Mn2Pd3Ag5Au (Cm)

This crystal was derived from Mn2Pd3Au6 (C2/m; itself a constructed crystal) by replacing 83.3% of the Au by Ag in an ordered pattern.

The DFT code relaxed the cell in PBEsol, with the DFT code's soft PAW datasets, plane waves to 420 eV, Gaussian smearing of 0.1 eV. That geometry also served for the hybrid HSE06. A copy was also relaxed with the machine-learned potential PET-OMat-S.

Computing times, on virtual CPUs of a shared AMD EPYC server
Method | k-points | One run
PBEsol | 9×9×3 | 3.3 min on 2 CPUs
r2SCAN | 9×9×3 | 4.1 min on 2 CPUs
HSE06 | 9×9×3 | 4.8 min on 16 CPUs
PET-OMat-S | n/a | 1.3 s on 1 CPU
One run is the wall time to compute the 11-atom cell from scratch, at fixed geometry with those k-points, plus any analysis of its bands, orbitals and charges, which differs between methods.

The formation energy's elemental references include antiferromagnetic fcc Mn. HSE06 tends to make a metal's bands too wide and its moments too large, so a GGA is often nearer to measurement. The density of states is a broadened average over interpolated bands, and can be 20% or more from the value at the Fermi level itself. Bulk Mn2Pd3Ag5Au was computed with parallel spins. At its relaxed geometry under PBEsol, the lower of two antiparallel starts ends within 15 meV per magnetic atom, so the true order is left open.

The crystal is monoclinic (Cm). Its primitive cell in extended XYZ format, in Å:
11
Lattice="4.4308 -1.9777 -0.0246 4.4308 1.9777 -0.0246 -2.7304 0 9.8069" pbc="T T T"
Mn 0.873 0 2.687
Mn 5.239 0 7.093
Pd 0.019 0 0.014
Pd -0.931 0 6.251
Pd 7.039 0 3.498
Au -0.031 0 8.858
Ag 6.195 0 0.877
Ag 1.726 0 5.325
Ag 4.386 0 4.434
Ag 3.549 0 1.767
Ag 2.592 0 7.985

Property | Method and value
Formation energy (eV/atom) | PBEsol gives −0.020, PET-OMat-S gives −0.082
Spin moment per atom (μB) | PBEsol gives 0.78, HSE06 gives 0.85
Volume per atom (Å³) | PBEsol gives 15.60, PET-OMat-S gives 16.52
Bulk modulus (GPa) | PET-OMat-S gives 111
Density of states within 0.4 eV of E_F (states/eV per atom) | PBEsol gives 0.40, HSE06 gives 0.27

It has no band gap in PBEsol. It has none in HSE06 either.

At 0 K, PET-OMat-S finds no imaginary vibration at the zone centre.